Relaxed point defects in BaLu2S4 (Cmcm)

Each is one defect in a periodic cell, named by the atoms that it adds and removes. Nearby atoms may have rearranged, and its site needn't be the most stable one. Unless it was free, the lattice is the bulk crystal's, which may come from another functional.

Lu in place of one S atom (Ba10Lu21S39, charge +4, atomic moments summing to 0.3 μB), relaxed in r2SCAN:
70
Lattice="-9.9217 -6.4693 0 9.9217 -6.4693 0 0 0 13.4548" pbc="T T T"
S -3.987 -6.495 0.002
S -0.013 -6.498 0.039
S 3.934 -6.512 0.045
S -8.002 -6.466 0.16
Lu -0.145 -11.183 0.45
Lu -5.835 -4.751 0.749
Lu 1.965 -4.747 0.839
Lu -2.009 -4.722 0.885
Lu 5.943 -4.749 0.874
S -1.906 -9.566 1.45
S -0.043 -3.051 1.436
S 3.989 -3.065 1.427
S 1.891 -9.571 1.472
S -4.012 -3.021 1.472
Lu 1.675 -11.184 3.361
Ba -3.94 -8.043 3.364
Ba -0.077 -7.671 3.362
Ba 3.996 -7.744 3.362
S -5.992 -5.659 3.362
S -2.154 -5.526 3.362
S 6.076 -5.526 3.363
S 1.983 -5.44 3.361
Ba 2.003 -1.853 3.362
Ba -1.959 -1.453 3.362
S -1.905 -9.568 5.275
S 1.89 -9.572 5.252
S -0.042 -3.051 5.287
S 3.989 -3.066 5.298
S -4.01 -3.021 5.251
Lu -2.008 -4.723 5.838
Lu 1.966 -4.747 5.883
Lu 5.944 -4.749 5.851
Lu -5.836 -4.751 5.973
Lu -0.144 -11.182 6.276
S -8.002 -6.468 6.566
S -3.987 -6.496 6.719
S -0.014 -6.499 6.683
S 3.934 -6.512 6.678
S 7.908 -6.497 6.766
Lu -5.968 -8.258 7.636
Lu -2.027 -8.196 7.645
Lu 5.924 -8.237 7.64
Lu -0.028 -1.804 7.644
Lu 1.974 -8.137 7.681
S -3.971 -9.919 8.178
S 3.898 -9.909 8.19
S -2.029 -3.461 8.184
S 1.967 -3.45 8.194
S -0.009 -9.828 8.357
Ba -2.057 -11.584 10.09
Ba 1.986 -11.572 10.089
S -5.97 -7.413 10.09
S -2.006 -7.368 10.089
S 5.872 -7.422 10.089
S 1.971 -7.33 10.09
Ba -3.995 -5.053 10.089
Ba -0.041 -5.014 10.089
Ba 3.964 -5.006 10.089
S -0.014 -0.927 10.089
S -0.007 -9.829 11.823
S -3.97 -9.92 12.001
S 3.899 -9.909 11.988
S -2.028 -3.461 11.995
S 1.968 -3.449 11.984
Lu -5.966 -8.258 12.542
Lu -2.025 -8.196 12.533
Lu 5.925 -8.237 12.538
Lu 1.974 -8.138 12.498
Lu -0.026 -1.803 12.535
S 7.908 -6.497 13.413
